Relaxed point defects in BaCu2Te2 (Pnma)

Each is one defect in a periodic cell, named by the atoms that it adds and removes. Nearby atoms may have rearranged, and its site needn't be the most stable one. Unless it was free, the lattice is the bulk crystal's, which may come from another functional.

One Te vacancy (Ba12Cu24Te23), relaxed in r2SCAN+rVV10:
59
Lattice="-10.0246 0 0 -10.0246 0 -11.4339 -20.0492 -13.2606 0" pbc="T T T"
Te -31.644 -12.155 -10.973
Cu -34.357 -12.155 -10.894
Cu -24.312 -7.794 -10.883
Te -21.651 -7.781 -10.944
Cu -24.312 -3.255 -10.883
Te -21.651 -3.268 -10.944
Cu -30.521 -9.956 -10.055
Cu -20.638 -5.524 -10.148
Cu -10.472 -1.092 -10.055
Ba -27.646 -12.155 -9.553
Te -24.839 -5.524 -9.514
Te -24.868 -9.989 -9.399
Ba -27.679 -7.734 -9.44
Ba -17.654 -3.315 -9.44
Te -14.844 -1.06 -9.399
Ba -32.495 -12.155 -7.749
Ba -22.639 -7.765 -7.689
Te -19.837 -5.524 -7.661
Ba -12.614 -3.284 -7.689
Te -29.69 -10.025 -7.559
Te -9.641 -1.024 -7.559
Cu -25.93 -10.237 -6.96
Cu -15.559 -5.524 -7.018
Cu -15.906 -0.811 -6.96
Cu -27.518 -12.155 -6.429
Cu -19.274 -7.717 -6.251
Cu -19.274 -3.332 -6.251
Te -26.654 -7.774 -6.194
Te -16.629 -3.274 -6.194
Cu -25.187 -12.155 -5.681
Te -23.603 -10.049 -5.263
Te -13.578 -1 -5.263
Cu -20.883 -9.95 -5.206
Cu -20.819 -5.524 -5.207
Te -13.457 -5.524 -5.244
Cu -10.859 -1.099 -5.206
Cu -24.558 -7.762 -4.453
Cu -14.534 -3.287 -4.453
Te -30.101 -12.155 -3.956
Te -20.315 -7.753 -3.822
Te -10.29 -3.296 -3.822
Ba -27.391 -9.959 -3.712
Ba -17.453 -5.524 -3.724
Ba -7.342 -1.09 -3.712
Ba -22.423 -9.977 -2.034
Ba -12.434 -5.524 -1.983
Ba -12.398 -1.072 -2.034
Te -25.194 -12.155 -1.94
Te -15.241 -7.746 -1.91
Te -15.241 -3.302 -1.91
Cu -29.588 -12.155 -1.404
Cu -19.532 -7.743 -1.328
Cu -9.507 -3.306 -1.328
Cu -15.757 -9.997 -0.458
Te -18.455 -9.945 -0.5
Te -18.49 -5.524 -0.488
Cu -15.821 -5.524 -0.531
Te -8.43 -1.103 -0.5
Cu -5.732 -1.052 -0.458
